Relaxed surfaces of Sc12Hf11WN24 (P-3m1)

Miller indices refer to the conventional cell with roughly a = 6.4 Å, c = 15.6 Å. A slab's termination, or an adsorbate's site, needn't be the most stable one. Unless it was free, the lattice is the bulk crystal's, which may come from another functional.

A (01-12) slab (22 Hf, 48 N, 24 Sc and 2 W atoms), relaxed in r2SCAN with the first 48 atoms held:
96
Lattice="6.3691 0 0 0 19.0654 0 0 0 21.8047" pbc="T T F"
N 0 6.399 9.746
N 3.185 6.4 9.748
Hf 1.609 7.977 9.745
Hf 4.76 7.977 9.745
N 0 0.027 9.781
N 3.185 0.024 9.764
Hf 1.592 1.596 9.775
Hf 4.777 1.596 9.775
N 0 3.168 9.787
N 3.185 3.164 9.769
Sc 1.601 4.771 9.783
Sc 4.768 4.771 9.783
N 0 9.532 9.781
N 3.185 9.549 9.8
Sc 1.592 11.128 9.775
Sc 4.777 11.128 9.775
N 0 12.708 9.751
N 3.185 12.725 9.77
Hf 1.575 14.28 9.806
Hf 4.794 14.28 9.806
N 0 15.857 9.802
N 3.185 15.858 9.805
Sc 1.583 17.486 9.767
Sc 4.786 17.486 9.767
Sc 3.185 0.025 12.029
N 1.578 1.609 12.01
N 4.791 1.609 12.01
Hf 0 3.192 12.025
Sc 3.185 3.192 12.025
N 1.578 4.775 12.039
N 4.791 4.775 12.039
Sc 0 6.391 12.009
Sc 3.185 6.358 12.02
N 1.595 7.997 11.999
N 4.774 7.997 11.999
Hf 0 9.59 12.018
Hf 3.185 9.556 12.018
N 1.614 11.122 12.018
N 4.755 11.122 12.018
W 0 12.724 12.025
Sc 3.185 12.724 12.025
N 1.614 14.326 12.031
N 4.755 14.326 12.031
Hf 0 15.858 12.031
Hf 3.185 15.893 12.031
Sc 0 19.058 12.04
N 1.595 17.451 12.051
N 4.774 17.451 12.051
N 1.615 1.576 7.549
N 4.754 1.576 7.549
N 1.586 4.826 7.51
N 4.784 4.826 7.51
N 1.581 7.929 7.458
N 4.788 7.929 7.458
N 1.596 11.126 7.512
N 4.773 11.126 7.512
N 1.585 14.223 7.549
N 4.784 14.223 7.549
N 1.62 17.487 7.528
N 4.749 17.487 7.528
Sc 0 3.183 7.609
Sc 3.185 3.212 7.587
Hf 0 6.375 7.612
Hf 3.185 6.409 7.624
Sc 0 9.533 7.575
Hf 3.185 12.629 7.648
Hf 0 12.672 7.641
Sc 0 15.909 7.624
Sc 3.185 15.884 7.614
Hf 3.185 19.05 7.639
Sc 0 19.05 7.589
W 3.185 9.434 7.756
Hf 1.568 11.187 14.136
Hf 4.801 11.187 14.136
Sc 1.596 1.609 14.191
Sc 4.773 1.609 14.191
Hf 1.601 4.791 14.152
Hf 4.768 4.791 14.152
Sc 1.58 7.952 14.191
Sc 4.789 7.952 14.191
N 3.185 9.608 14.216
Sc 1.571 14.291 14.188
Sc 4.798 14.291 14.188
Hf 1.589 17.502 14.173
Hf 4.78 17.502 14.173
N 0 3.236 14.285
N 3.185 3.237 14.283
N 3.185 6.339 14.297
N 0 6.353 14.262
N 0 9.602 14.274
N 3.185 12.682 14.282
N 0 15.936 14.294
N 3.185 15.934 14.268
N 0 19.035 14.295
N 3.185 19.029 14.306
N 0 12.72 14.357

A (01-12) slab (22 Hf, 48 N, 24 Sc and 2 W atoms), relaxed in r2SCAN with the first 48 atoms held:
96
Lattice="6.3691 0 0 0 19.0654 0 0 0 21.8047" pbc="T T F"
N 1.581 7.929 6.208
N 4.788 7.929 6.208
N 1.615 1.576 6.299
N 4.754 1.576 6.299
Sc 3.185 3.212 6.337
N 1.586 4.826 6.26
N 4.784 4.826 6.26
Sc 0 9.533 6.325
N 1.596 11.126 6.262
N 4.773 11.126 6.262
N 1.585 14.223 6.299
N 4.784 14.223 6.299
N 1.62 17.487 6.278
N 4.749 17.487 6.278
Sc 0 19.05 6.339
Sc 0 3.183 6.359
Hf 0 6.375 6.362
Hf 3.185 6.409 6.374
Hf 3.185 12.629 6.398
Hf 0 12.672 6.391
Sc 0 15.909 6.374
Sc 3.185 15.884 6.364
Hf 3.185 19.05 6.389
W 3.185 9.434 6.506
N 0 0.027 8.531
N 3.185 0.024 8.514
Hf 1.592 1.596 8.525
Hf 4.777 1.596 8.525
N 0 3.168 8.537
N 3.185 3.164 8.519
Sc 1.601 4.771 8.533
Sc 4.768 4.771 8.533
N 0 6.399 8.496
N 3.185 6.4 8.498
Hf 1.609 7.977 8.495
Hf 4.76 7.977 8.495
N 0 9.532 8.531
N 3.185 9.549 8.55
Sc 1.592 11.128 8.525
Sc 4.777 11.128 8.525
N 0 12.708 8.501
N 3.185 12.725 8.52
Sc 1.583 17.486 8.517
Sc 4.786 17.486 8.517
Hf 1.575 14.28 8.556
Hf 4.794 14.28 8.556
N 0 15.857 8.552
N 3.185 15.858 8.555
Sc 0 0.007 10.75
Sc 3.185 0.052 10.748
Hf 0 3.157 10.745
Sc 3.185 3.177 10.747
Sc 0 6.396 10.726
Sc 3.185 6.379 10.737
Hf 0 9.535 10.73
Hf 3.185 9.521 10.679
Sc 3.185 12.745 10.744
N 1.582 1.6 10.798
N 4.787 1.6 10.798
N 1.583 4.774 10.828
N 4.786 4.774 10.828
N 1.591 7.98 10.795
N 4.778 7.98 10.795
N 1.592 11.134 10.823
N 4.777 11.134 10.823
W 0 12.8 10.767
N 1.639 14.319 10.819
N 4.731 14.319 10.819
Hf 0 15.816 10.751
Hf 3.185 15.862 10.761
N 1.598 17.457 10.848
N 4.771 17.457 10.848
Hf 1.6 4.784 12.907
Hf 4.77 4.784 12.907
Sc 1.585 7.946 12.949
Sc 4.784 7.946 12.949
Hf 1.581 11.163 12.894
Hf 4.788 11.163 12.894
Hf 1.589 17.501 12.93
Hf 4.78 17.501 12.93
Sc 1.596 1.603 12.953
Sc 4.773 1.603 12.953
N 0 3.233 13.029
N 3.185 3.233 13.032
N 0 6.345 13.012
N 3.185 6.332 13.045
N 0 9.592 13.009
N 3.185 9.599 12.956
N 3.185 12.674 13.032
Sc 1.575 14.283 12.953
Sc 4.795 14.283 12.953
N 0 15.933 13.04
N 3.185 15.933 13.02
N 0 19.029 13.044
N 0 12.7 13.083
N 3.185 19.024 13.058

A (01-12) slab with H added as an adsorbate (1 H, 22 Hf, 48 N, 24 Sc and 2 W atoms), relaxed in r2SCAN with the first 48 atoms held:
97
Lattice="6.3691 0 0 0 19.0654 0 0 0 21.8047" pbc="T T F"
N 0 12.72 6.198
N 3.185 19.029 6.248
N 0 3.236 6.27
N 3.185 3.237 6.271
N 3.185 6.339 6.257
N 0 6.353 6.292
N 0 9.602 6.281
N 3.185 9.608 6.339
N 3.185 12.682 6.273
N 0 15.936 6.26
N 3.185 15.934 6.287
N 0 19.035 6.26
Sc 1.596 1.609 6.364
Sc 4.773 1.609 6.364
Hf 1.601 4.791 6.402
Hf 4.768 4.791 6.402
Sc 1.58 7.952 6.363
Sc 4.789 7.952 6.363
Hf 1.568 11.187 6.419
Hf 4.801 11.187 6.419
Sc 1.571 14.291 6.367
Sc 4.798 14.291 6.367
Hf 1.589 17.502 6.382
Hf 4.78 17.502 6.382
Sc 3.185 0.025 8.525
N 1.578 1.609 8.545
N 4.791 1.609 8.545
Hf 0 3.192 8.53
Sc 3.185 3.192 8.53
N 1.578 4.775 8.516
N 4.791 4.775 8.516
Sc 0 6.391 8.545
Sc 3.185 6.358 8.535
Hf 0 9.59 8.537
Hf 3.185 9.556 8.536
N 1.614 11.122 8.536
N 4.755 11.122 8.536
W 0 12.724 8.53
Sc 3.185 12.724 8.53
N 1.614 14.326 8.524
N 4.755 14.326 8.524
Hf 0 15.858 8.523
Hf 3.185 15.893 8.524
N 1.595 17.451 8.504
N 4.774 17.451 8.504
Sc 0 19.058 8.515
N 1.595 7.997 8.556
N 4.774 7.997 8.556
N 3.185 9.59 10.662
Hf 1.575 14.304 10.726
Hf 4.794 14.304 10.726
N 0 0.033 10.808
N 3.185 0.017 10.84
Hf 1.581 1.607 10.758
Hf 4.788 1.607 10.758
N 0 3.183 10.814
N 3.185 3.174 10.82
Sc 1.6 4.759 10.753
Sc 4.769 4.759 10.753
N 0 6.405 10.844
Hf 1.636 8.023 10.819
Hf 4.733 8.023 10.819
N 0 9.531 10.827
Sc 1.602 11.093 10.773
Sc 4.767 11.093 10.773
N 3.185 15.848 10.805
N 0 15.867 10.806
Sc 1.569 17.472 10.759
Sc 4.8 17.472 10.759
N 3.185 6.379 10.859
N 0 12.717 10.86
N 3.185 12.71 10.854
Hf 0 6.385 12.94
W 3.185 9.439 12.899
Hf 3.185 12.616 12.939
Hf 0 12.672 12.929
Hf 3.185 19.05 12.925
N 1.615 1.577 13.003
N 4.754 1.577 13.003
Sc 0 3.192 12.966
Sc 3.185 3.212 12.981
N 1.59 4.822 13.043
N 4.779 4.822 13.043
Hf 3.185 6.415 12.961
Sc 0 9.539 13.027
N 1.579 11.151 13.022
N 4.79 11.151 13.022
N 1.591 14.234 13.005
N 4.778 14.234 13.005
Sc 0 15.92 12.958
Sc 3.185 15.886 12.962
N 1.617 17.488 13.029
N 4.752 17.488 13.029
Sc 0 19.057 12.971
N 1.565 7.914 13.063
N 4.805 7.914 13.063
H 3.185 9.453 14.651

A (01-12) slab with H added as an adsorbate (1 H, 22 Hf, 48 N, 24 Sc and 2 W atoms), relaxed in r2SCAN with the first 48 atoms held:
97
Lattice="6.3691 0 0 0 19.0654 0 0 0 21.8047" pbc="T T F"
N 1.581 7.929 6.208
N 4.788 7.929 6.208
N 1.615 1.576 6.299
N 4.754 1.576 6.299
Sc 3.185 3.212 6.337
N 1.586 4.826 6.26
N 4.784 4.826 6.26
Sc 0 9.533 6.325
N 1.596 11.126 6.262
N 4.773 11.126 6.262
N 1.585 14.223 6.299
N 4.784 14.223 6.299
N 1.62 17.487 6.278
N 4.749 17.487 6.278
Sc 0 19.05 6.339
Sc 0 3.183 6.359
Hf 0 6.375 6.362
Hf 3.185 6.409 6.374
Hf 3.185 12.629 6.398
Hf 0 12.672 6.391
Sc 0 15.909 6.374
Sc 3.185 15.884 6.364
Hf 3.185 19.05 6.389
W 3.185 9.434 6.506
N 0 0.027 8.531
N 3.185 0.024 8.514
Hf 1.592 1.596 8.525
Hf 4.777 1.596 8.525
N 0 3.168 8.537
N 3.185 3.164 8.519
Sc 1.601 4.771 8.533
Sc 4.768 4.771 8.533
N 0 6.399 8.496
N 3.185 6.4 8.498
Hf 1.609 7.977 8.495
Hf 4.76 7.977 8.495
N 0 9.532 8.531
N 3.185 9.549 8.55
Sc 1.592 11.128 8.525
Sc 4.777 11.128 8.525
N 0 12.708 8.501
N 3.185 12.725 8.52
Sc 1.583 17.486 8.517
Sc 4.786 17.486 8.517
Hf 1.575 14.28 8.556
Hf 4.794 14.28 8.556
N 0 15.857 8.552
N 3.185 15.858 8.555
Sc 3.184 0.048 10.75
Hf 0.002 3.159 10.747
Sc 3.186 3.177 10.748
Sc -0.001 6.402 10.726
Sc 3.183 6.378 10.734
Hf 3.163 9.546 10.702
Hf 0.025 9.578 10.746
W 0.021 12.785 10.727
Sc 0 0.006 10.751
N 1.582 1.6 10.798
N 4.788 1.6 10.797
N 1.583 4.776 10.826
N 4.787 4.777 10.826
N 1.591 7.987 10.802
N 4.78 7.992 10.79
N 1.586 11.134 10.804
N 4.778 11.144 10.83
Sc 3.142 12.714 10.765
N 1.636 14.318 10.824
N 4.737 14.303 10.824
Hf 0.003 15.819 10.751
Hf 3.188 15.856 10.762
N 1.602 17.454 10.846
N 4.771 17.453 10.846
Hf 1.6 4.782 12.904
Hf 4.77 4.784 12.904
Sc 4.781 7.948 12.94
N 3.206 9.587 12.933
Hf 4.797 11.162 12.903
Hf 1.591 17.499 12.929
Hf 4.782 17.499 12.929
Sc 1.598 1.599 12.953
Sc 4.774 1.6 12.953
N 0.001 3.235 13.027
N 3.185 3.236 13.03
N 0.002 6.349 13.006
N 3.187 6.337 13.034
Sc 1.588 7.942 12.961
N 6.361 9.588 12.969
N 0.011 12.688 13.002
N 3.196 12.675 13.012
Sc 1.58 14.282 12.962
Sc 4.79 14.288 12.95
N 0.002 15.921 13.033
N 3.187 15.926 13.014
N 0.002 19.026 13.041
N 3.187 19.023 13.056
Hf 1.605 11.151 13.167
H 1.599 11.048 15.074

A (01-12) slab with N added as an adsorbate (22 Hf, 49 N, 24 Sc and 2 W atoms), relaxed in r2SCAN with the first 48 atoms held:
97
Lattice="6.3691 0 0 0 19.0654 0 0 0 21.8047" pbc="T T F"
N 0 12.72 6.198
N 3.185 19.029 6.248
N 0 3.236 6.27
N 3.185 3.237 6.271
N 3.185 6.339 6.257
N 0 6.353 6.292
N 0 9.602 6.281
N 3.185 9.608 6.339
N 3.185 12.682 6.273
N 0 15.936 6.26
N 3.185 15.934 6.287
N 0 19.035 6.26
Sc 1.596 1.609 6.364
Sc 4.773 1.609 6.364
Hf 1.601 4.791 6.402
Hf 4.768 4.791 6.402
Sc 1.58 7.952 6.363
Sc 4.789 7.952 6.363
Hf 1.568 11.187 6.419
Hf 4.801 11.187 6.419
Sc 1.571 14.291 6.367
Sc 4.798 14.291 6.367
Hf 1.589 17.502 6.382
Hf 4.78 17.502 6.382
Sc 3.185 0.025 8.525
N 1.578 1.609 8.545
N 4.791 1.609 8.545
Hf 0 3.192 8.53
Sc 3.185 3.192 8.53
N 1.578 4.775 8.516
N 4.791 4.775 8.516
Sc 0 6.391 8.545
Sc 3.185 6.358 8.535
Hf 0 9.59 8.537
Hf 3.185 9.556 8.536
N 1.614 11.122 8.536
N 4.755 11.122 8.536
W 0 12.724 8.53
Sc 3.185 12.724 8.53
N 1.614 14.326 8.524
N 4.755 14.326 8.524
Hf 0 15.858 8.523
Hf 3.185 15.893 8.524
N 1.595 17.451 8.504
N 4.774 17.451 8.504
Sc 0 19.058 8.515
N 1.595 7.997 8.556
N 4.774 7.997 8.556
N 3.185 9.538 10.748
Sc 1.591 11.098 10.745
Sc 4.779 11.098 10.745
Hf 1.577 14.308 10.726
Hf 4.792 14.308 10.726
N 0 0.036 10.81
N 3.185 0.022 10.842
Hf 1.58 1.613 10.76
Hf 4.79 1.613 10.76
N 0 3.185 10.815
N 3.185 3.182 10.823
Sc 1.595 4.77 10.756
Sc 4.775 4.77 10.756
Hf 1.595 8.009 10.759
Hf 4.774 8.009 10.759
N 0 9.549 10.842
N 0 15.873 10.808
N 3.185 15.852 10.808
Sc 1.57 17.473 10.758
Sc 4.799 17.473 10.758
N 0 6.403 10.868
N 3.185 6.405 10.865
N 0 12.706 10.871
N 3.185 12.711 10.859
Hf 0 6.368 12.947
Hf 3.185 12.641 12.947
Hf 0 12.685 12.931
Hf 3.184 19.055 12.925
N 1.616 1.588 13.006
N 4.753 1.588 13.006
Sc 0 3.187 12.967
Sc 3.184 3.21 12.983
Hf 3.185 6.428 12.96
N 1.606 7.955 13.014
N 4.764 7.955 13.014
Sc 0.001 9.551 13.038
N 1.596 11.147 13.033
N 4.775 11.148 13.033
N 1.587 14.241 13.009
N 4.783 14.241 13.009
Sc 0 15.922 12.958
Sc 3.184 15.894 12.964
N 1.619 17.496 13.028
N 4.75 17.496 13.028
Sc 0 19.062 12.972
N 1.586 4.852 13.055
N 4.783 4.852 13.055
W 3.187 9.565 13.453
N 3.187 9.568 15.134

A (01-12) slab (22 Hf, 48 N, 24 Sc and 2 W atoms), relaxed in r2SCAN with the first 48 atoms held:
96
Lattice="6.3691 0 0 0 19.0654 0 0 0 21.8047" pbc="T T F"
N 0 12.72 6.198
N 3.185 19.029 6.248
N 0 3.236 6.27
N 3.185 3.237 6.271
N 3.185 6.339 6.257
N 0 6.353 6.292
N 0 9.602 6.281
N 3.185 9.608 6.339
N 3.185 12.682 6.273
N 0 15.936 6.26
N 3.185 15.934 6.287
N 0 19.035 6.26
Sc 1.596 1.609 6.364
Sc 4.773 1.609 6.364
Hf 1.601 4.791 6.402
Hf 4.768 4.791 6.402
Sc 1.58 7.952 6.363
Sc 4.789 7.952 6.363
Hf 1.568 11.187 6.419
Hf 4.801 11.187 6.419
Sc 1.571 14.291 6.367
Sc 4.798 14.291 6.367
Hf 1.589 17.502 6.382
Hf 4.78 17.502 6.382
Sc 3.185 0.025 8.525
N 1.578 1.609 8.545
N 4.791 1.609 8.545
Hf 0 3.192 8.53
Sc 3.185 3.192 8.53
N 1.578 4.775 8.516
N 4.791 4.775 8.516
Sc 0 6.391 8.545
Sc 3.185 6.358 8.535
Hf 0 9.59 8.537
Hf 3.185 9.556 8.536
N 1.614 11.122 8.536
N 4.755 11.122 8.536
W 0 12.724 8.53
Sc 3.185 12.724 8.53
N 1.614 14.326 8.524
N 4.755 14.326 8.524
Hf 0 15.858 8.523
Hf 3.185 15.893 8.524
N 1.595 17.451 8.504
N 4.774 17.451 8.504
Sc 0 19.058 8.515
N 1.595 7.997 8.556
N 4.774 7.997 8.556
Sc 1.598 4.755 10.749
Sc 4.771 4.755 10.749
N 3.185 9.606 10.671
Sc 1.585 11.11 10.744
Sc 4.784 11.11 10.744
Hf 1.576 14.311 10.723
Hf 4.793 14.311 10.723
N 0 0.032 10.808
N 3.185 0.016 10.84
Hf 1.581 1.607 10.756
Hf 4.788 1.607 10.756
N 0 3.182 10.812
N 3.185 3.172 10.818
N 3.185 6.366 10.849
Hf 1.63 8.016 10.812
Hf 4.74 8.016 10.812
N 0 9.532 10.823
N 3.185 12.715 10.843
N 0 15.872 10.805
N 3.185 15.851 10.806
Sc 1.57 17.472 10.758
Sc 4.8 17.472 10.758
N 0 6.406 10.854
N 0 12.721 10.858
W 3.185 9.42 12.756
Hf 3.185 6.4 12.939
Hf 3.185 12.626 12.916
Hf 0 12.683 12.923
Hf 3.185 19.049 12.924
N 1.615 1.578 13.006
N 4.754 1.578 13.006
Sc 0 3.182 12.964
Sc 3.185 3.203 12.977
N 1.584 4.828 13.049
N 4.785 4.828 13.049
Hf 0 6.372 12.95
Sc 0 9.54 12.987
N 1.597 11.129 13.028
N 4.773 11.129 13.028
N 1.587 14.223 13.011
N 4.783 14.223 13.011
Sc 0 15.922 12.956
Sc 3.185 15.89 12.96
N 1.618 17.487 13.032
N 4.751 17.487 13.032
Sc 0 19.055 12.969
N 1.585 7.928 13.094
N 4.785 7.928 13.095

A (01-12) slab (22 Hf, 48 N, 24 Sc and 2 W atoms), relaxed in HSE06+D4 with the first 48 atoms held:
96
Lattice="6.3691 0 0 0 19.0654 0 0 0 21.8047" pbc="T T F"
N 0 12.72 6.198
N 3.185 19.029 6.248
N 0 3.236 6.27
N 3.185 3.237 6.271
N 3.185 6.339 6.257
N 0 6.353 6.292
N 0 9.602 6.281
N 3.185 9.608 6.339
N 3.185 12.682 6.273
N 0 15.936 6.26
N 3.185 15.934 6.287
N 0 19.035 6.26
Sc 1.596 1.609 6.364
Sc 4.773 1.609 6.364
Hf 1.601 4.791 6.402
Hf 4.768 4.791 6.402
Sc 1.58 7.952 6.363
Sc 4.789 7.952 6.363
Hf 1.568 11.187 6.419
Hf 4.801 11.187 6.419
Sc 1.571 14.291 6.367
Sc 4.798 14.291 6.367
Hf 1.589 17.502 6.382
Hf 4.78 17.502 6.382
Sc 3.185 0.025 8.525
N 1.578 1.609 8.545
N 4.791 1.609 8.545
Hf 0 3.192 8.53
Sc 3.185 3.192 8.53
N 1.578 4.775 8.516
N 4.791 4.775 8.516
Sc 0 6.391 8.545
Sc 3.185 6.358 8.535
Hf 0 9.59 8.537
Hf 3.185 9.556 8.536
N 1.614 11.122 8.536
N 4.755 11.122 8.536
W 0 12.724 8.53
Sc 3.185 12.724 8.53
N 1.614 14.326 8.524
N 4.755 14.326 8.524
Hf 0 15.858 8.523
Hf 3.185 15.893 8.524
N 1.595 17.451 8.504
N 4.774 17.451 8.504
Sc 0 19.058 8.515
N 1.595 7.997 8.556
N 4.774 7.997 8.556
N 3.185 9.612 10.642
Hf 1.574 1.608 10.724
Hf 4.795 1.608 10.724
Sc 1.596 4.747 10.719
Sc 4.773 4.747 10.719
Sc 1.582 11.114 10.722
Sc 4.787 11.114 10.722
Hf 1.567 14.303 10.697
Hf 4.802 14.303 10.697
Sc 1.563 17.474 10.725
Sc 4.806 17.474 10.725
N 0 0.02 10.776
N 3.185 0.007 10.805
N 0 3.191 10.794
N 3.185 3.181 10.783
N 0 6.406 10.82
N 3.185 6.363 10.816
Hf 1.637 8.024 10.795
Hf 4.733 8.024 10.795
N 0 9.539 10.809
N 0 12.711 10.832
N 3.185 12.704 10.814
N 3.185 15.845 10.778
N 0 15.873 10.792
W 3.185 9.403 12.722
Sc 0 3.184 12.91
Sc 3.185 3.196 12.927
Hf 0 6.376 12.911
Hf 3.185 6.392 12.893
Sc 0 9.538 12.94
Hf 3.185 12.629 12.878
Hf 0 12.682 12.887
Sc 0 15.917 12.906
Sc 3.185 15.887 12.911
Sc 0 19.05 12.918
Hf 3.185 19.047 12.875
N 1.617 1.577 12.961
N 4.752 1.577 12.961
N 1.587 4.819 12.997
N 4.782 4.819 12.997
N 1.594 11.131 12.98
N 4.775 11.131 12.98
N 1.591 14.227 12.975
N 4.779 14.227 12.975
N 1.617 17.484 12.979
N 4.752 17.484 12.979
N 1.581 7.92 13.058
N 4.789 7.92 13.058

A (01-12) slab with H added as an adsorbate (1 H, 22 Hf, 48 N, 24 Sc and 2 W atoms), relaxed in HSE06+D4 with the first 48 atoms held:
97
Lattice="6.3691 0 0 0 19.0654 0 0 0 21.8047" pbc="T T F"
N 0 12.72 6.198
N 3.185 19.029 6.248
N 0 3.236 6.27
N 3.185 3.237 6.271
N 3.185 6.339 6.257
N 0 6.353 6.292
N 0 9.602 6.281
N 3.185 9.608 6.339
N 3.185 12.682 6.273
N 0 15.936 6.26
N 3.185 15.934 6.287
N 0 19.035 6.26
Sc 1.596 1.609 6.364
Sc 4.773 1.609 6.364
Hf 1.601 4.791 6.402
Hf 4.768 4.791 6.402
Sc 1.58 7.952 6.363
Sc 4.789 7.952 6.363
Hf 1.568 11.187 6.419
Hf 4.801 11.187 6.419
Sc 1.571 14.291 6.367
Sc 4.798 14.291 6.367
Hf 1.589 17.502 6.382
Hf 4.78 17.502 6.382
Sc 3.185 0.025 8.525
N 1.578 1.609 8.545
N 4.791 1.609 8.545
Hf 0 3.192 8.53
Sc 3.185 3.192 8.53
N 1.578 4.775 8.516
N 4.791 4.775 8.516
Sc 0 6.391 8.545
Sc 3.185 6.358 8.535
Hf 0 9.59 8.537
Hf 3.185 9.556 8.536
N 1.614 11.122 8.536
N 4.755 11.122 8.536
W 0 12.724 8.53
Sc 3.185 12.724 8.53
N 1.614 14.326 8.524
N 4.755 14.326 8.524
Hf 0 15.858 8.523
Hf 3.185 15.893 8.524
N 1.595 17.451 8.504
N 4.774 17.451 8.504
Sc 0 19.058 8.515
N 1.595 7.997 8.556
N 4.774 7.997 8.556
N 3.185 9.595 10.636
Hf 1.576 1.612 10.725
Hf 4.793 1.612 10.725
Sc 1.599 4.753 10.724
Sc 4.77 4.753 10.724
Hf 1.568 14.287 10.699
Hf 4.801 14.287 10.699
Sc 1.562 17.472 10.73
Sc 4.807 17.472 10.73
N 0 0.019 10.776
N 3.185 0.005 10.808
N 0 3.19 10.798
N 3.185 3.18 10.786
N 0 6.398 10.807
N 3.185 6.373 10.828
Hf 1.641 8.031 10.802
Hf 4.728 8.031 10.802
N 0 9.535 10.816
Sc 1.599 11.092 10.75
Sc 4.77 11.092 10.75
N 0 12.704 10.835
N 3.185 12.703 10.826
N 3.185 15.846 10.775
N 0 15.868 10.793
W 3.185 9.414 12.846
Sc 0 3.193 12.915
Sc 3.185 3.206 12.935
Hf 0 6.389 12.898
Hf 3.185 6.407 12.918
Hf 3.185 12.617 12.902
Hf 0 12.664 12.896
Sc 0 15.909 12.91
Sc 3.185 15.879 12.914
Hf 3.185 19.048 12.879
Sc 0 19.054 12.924
N 1.616 1.574 12.961
N 4.753 1.574 12.961
N 1.592 4.812 12.993
N 4.777 4.812 12.993
N 1.561 7.905 13.028
N 4.808 7.905 13.028
Sc 0 9.535 12.98
N 1.576 11.149 12.975
N 4.793 11.149 12.975
N 1.594 14.237 12.972
N 4.775 14.237 12.972
N 1.616 17.486 12.978
N 4.753 17.486 12.978
H 3.185 9.437 14.601

A (01-12) slab with N added as an adsorbate (22 Hf, 49 N, 24 Sc and 2 W atoms), relaxed in HSE06+D4 with the first 48 atoms held:
97
Lattice="6.3691 0 0 0 19.0654 0 0 0 21.8047" pbc="T T F"
N 0 12.72 6.198
N 3.185 19.029 6.248
N 0 3.236 6.27
N 3.185 3.237 6.271
N 3.185 6.339 6.257
N 0 6.353 6.292
N 0 9.602 6.281
N 3.185 9.608 6.339
N 3.185 12.682 6.273
N 0 15.936 6.26
N 3.185 15.934 6.287
N 0 19.035 6.26
Sc 1.596 1.609 6.364
Sc 4.773 1.609 6.364
Hf 1.601 4.791 6.402
Hf 4.768 4.791 6.402
Sc 1.58 7.952 6.363
Sc 4.789 7.952 6.363
Hf 1.568 11.187 6.419
Hf 4.801 11.187 6.419
Sc 1.571 14.291 6.367
Sc 4.798 14.291 6.367
Hf 1.589 17.502 6.382
Hf 4.78 17.502 6.382
Sc 3.185 0.025 8.525
N 1.578 1.609 8.545
N 4.791 1.609 8.545
Hf 0 3.192 8.53
Sc 3.185 3.192 8.53
N 1.578 4.775 8.516
N 4.791 4.775 8.516
Sc 0 6.391 8.545
Sc 3.185 6.358 8.535
Hf 0 9.59 8.537
Hf 3.185 9.556 8.536
N 1.614 11.122 8.536
N 4.755 11.122 8.536
W 0 12.724 8.53
Sc 3.185 12.724 8.53
N 1.614 14.326 8.524
N 4.755 14.326 8.524
Hf 0 15.858 8.523
Hf 3.185 15.893 8.524
N 1.595 17.451 8.504
N 4.774 17.451 8.504
Sc 0 19.058 8.515
N 1.595 7.997 8.556
N 4.774 7.997 8.556
Hf 1.573 1.616 10.726
Hf 4.797 1.616 10.726
Sc 1.59 4.756 10.728
Sc 4.779 4.756 10.728
Hf 1.591 8.011 10.741
Hf 4.778 8.011 10.741
N 3.185 9.538 10.726
Sc 1.584 11.114 10.725
Sc 4.786 11.114 10.725
Hf 1.571 14.298 10.703
Hf 4.798 14.298 10.703
Sc 1.565 17.477 10.73
Sc 4.804 17.477 10.73
N 0 0.022 10.78
N 3.185 0.009 10.804
N 0 3.198 10.797
N 3.185 3.192 10.791
N 0 6.404 10.831
N 3.185 6.409 10.831
N 0 9.556 10.825
N 0 12.704 10.841
N 3.185 12.698 10.828
N 0 15.878 10.792
N 3.185 15.851 10.777
Sc 0 3.182 12.916
Sc 3.185 3.209 12.933
Hf 0 6.369 12.907
Hf 3.185 6.436 12.915
Hf 3.185 12.631 12.908
Hf 0 12.684 12.897
Sc 0 15.92 12.909
Sc 3.185 15.89 12.916
Sc 0 19.058 12.921
Hf 3.185 19.056 12.876
N 1.617 1.588 12.962
N 4.753 1.589 12.962
N 1.588 4.84 12.998
N 4.781 4.84 12.998
N 1.587 7.939 12.972
N 4.782 7.939 12.972
Sc 0 9.554 12.989
N 1.58 11.157 12.978
N 4.789 11.157 12.978
N 1.59 14.251 12.97
N 4.78 14.251 12.97
N 1.617 17.496 12.975
N 4.752 17.496 12.975
W 3.185 9.56 13.362
N 3.185 9.578 15.037
